Relaxed structures: Ti6C5O

Films of Ti6C5O with (010) faces were cut to different thicknesses. Each has the bulk's composition, and bare surfaces. Indices refer to the conventional cell of the ordered crystal (C2/m). On the cubic axes of the simpler crystal in which C and O aren't told apart, (010) is of the type {110}. The in-plane lattice was held at the bulk's, and all atoms relaxed.

The (010) surface of Ti6C5O (C2/m), 4.5 Å film, relaxed in r2SCAN:
12
Lattice="5.2874 -0.0012 0 -1.7704 4.9863 0 0 0 16.0885" pbc="T T F"
C 0 0 6.514
C 1.758 2.493 6.514
Ti 3.527 1.252 6.647
Ti -0.01 3.733 6.647
O 2.644 -0.001 8.044
Ti 0.865 1.256 8.044
C -0.885 2.493 8.044
Ti 2.652 3.729 8.044
Ti 3.527 1.252 9.441
Ti -0.01 3.733 9.441
C 0 0 9.575
C 1.758 2.493 9.575

The (010) surface of Ti6C5O (C2/m), 4.5 Å film, relaxed in PBEsol:
12
Lattice="5.2467 -0.0001 0 -1.7557 4.9472 0 0 0 16.0885" pbc="T T F"
C 0 0 6.518
C 1.746 2.474 6.518
Ti 3.495 1.235 6.656
Ti -0.004 3.712 6.656
O 2.623 0 8.044
Ti 0.859 1.247 8.044
C -0.878 2.474 8.044
Ti 2.632 3.7 8.044
Ti 3.495 1.235 9.433
Ti -0.004 3.712 9.433
C 0 0 9.57
C 1.746 2.474 9.57

The (010) surface of Ti6C5O (C2/m), 9.1 Å film, relaxed in r2SCAN:
24
Lattice="5.2874 -0.0012 0 -1.7704 4.9863 0 0 0 20.6334" pbc="T T F"
C 0 0 6.515
C 1.758 2.493 6.515
Ti 3.512 1.236 6.663
Ti 0.005 3.749 6.663
Ti 0.852 1.262 7.948
Ti 2.665 3.723 7.948
O 2.644 -0.001 7.976
C -0.885 2.493 7.968
C 0 0 9.555
Ti 3.534 1.282 9.633
C 1.758 2.493 9.574
Ti -0.017 3.703 9.633
Ti 0.868 1.21 11.001
Ti 2.649 3.775 11.001
C 2.644 -0.001 11.059
C -0.885 2.493 11.078
C 0 0 12.665
Ti 3.55 1.23 12.685
O 1.758 2.493 12.657
Ti -0.034 3.755 12.685
Ti 0.89 1.256 13.97
Ti 2.627 3.729 13.97
C 2.644 -0.001 14.119
C -0.885 2.493 14.118

The (010) surface of Ti6C5O (C2/m), 9.1 Å film, relaxed in PBEsol:
24
Lattice="5.2467 -0.0001 0 -1.7557 4.9472 0 0 0 20.6334" pbc="T T F"
C 0 0 6.531
C 1.746 2.474 6.531
Ti 3.484 1.223 6.69
Ti 0.007 3.725 6.69
O 2.623 0 8.012
Ti 0.849 1.251 7.984
C -0.878 2.474 7.999
Ti 2.642 3.696 7.984
C 0 0 9.553
Ti 3.508 1.266 9.623
C 1.746 2.474 9.567
Ti -0.017 3.681 9.623
Ti 0.861 1.207 11.01
Ti 2.63 3.74 11.01
C 2.623 0 11.066
C -0.878 2.474 11.081
C 0 0 12.634
Ti 3.52 1.223 12.649
O 1.746 2.474 12.622
Ti -0.029 3.724 12.649
Ti 0.885 1.251 13.943
Ti 2.606 3.696 13.943
C 2.623 0 14.102
C -0.878 2.474 14.102

The (010) surface of Ti6C5O (C2/m), 13.6 Å film, relaxed in r2SCAN:
36
Lattice="5.2874 -0.0012 0 -1.7704 4.9863 0 0 0 25.1782" pbc="T T F"
C 0 0 6.499
C 1.758 2.493 6.5
Ti 3.514 1.236 6.648
Ti 0.003 3.749 6.648
Ti 0.853 1.262 7.929
Ti 2.664 3.723 7.929
O 2.644 -0.001 7.963
C -0.885 2.493 7.954
C 0 0 9.547
Ti 3.535 1.28 9.599
C 1.758 2.493 9.551
Ti -0.018 3.705 9.599
Ti 0.877 1.219 11.007
Ti 2.64 3.766 11.007
C 2.644 -0.001 11.053
C -0.885 2.493 11.066
C 0 0 12.589
Ti 3.567 1.221 12.589
O 1.758 2.493 12.589
Ti -0.05 3.764 12.589
C 2.644 -0.001 14.125
C -0.885 2.493 14.113
Ti 0.877 1.219 14.171
Ti 2.64 3.766 14.171
C 0 0 15.631
Ti 3.535 1.28 15.58
C 1.758 2.493 15.627
Ti -0.018 3.705 15.58
O 2.644 -0.001 17.215
Ti 0.853 1.262 17.249
C -0.885 2.493 17.224
Ti 2.664 3.723 17.249
Ti 3.514 1.236 18.531
Ti 0.003 3.749 18.531
C 0 0 18.679
C 1.758 2.493 18.679

The (010) surface of Ti6C5O (C2/m), 13.6 Å film, relaxed in PBEsol:
36
Lattice="5.2467 -0.0001 0 -1.7557 4.9472 0 0 0 25.1782" pbc="T T F"
C 0 0 6.531
C 1.746 2.474 6.532
Ti 3.485 1.223 6.691
Ti 0.006 3.724 6.691
O 2.623 0 8.011
Ti 0.85 1.251 7.982
C -0.878 2.474 7.999
Ti 2.641 3.697 7.982
C 0 0 9.561
Ti 3.509 1.266 9.61
C 1.746 2.474 9.565
Ti -0.018 3.682 9.61
Ti 0.87 1.214 11.03
Ti 2.621 3.733 11.03
C 2.623 0 11.068
C -0.878 2.474 11.08
C 0 0 12.589
Ti 3.533 1.217 12.589
O 1.746 2.474 12.589
Ti -0.042 3.73 12.589
C 2.623 0 14.11
Ti 0.87 1.214 14.149
C -0.878 2.474 14.099
Ti 2.621 3.733 14.149
C 0 0 15.617
Ti 3.509 1.266 15.568
C 1.746 2.474 15.613
Ti -0.018 3.682 15.568
O 2.623 0 17.167
Ti 0.85 1.251 17.196
C -0.878 2.474 17.179
Ti 2.641 3.697 17.196
Ti 3.485 1.223 18.487
Ti 0.006 3.724 18.487
C 0 0 18.647
C 1.746 2.474 18.646
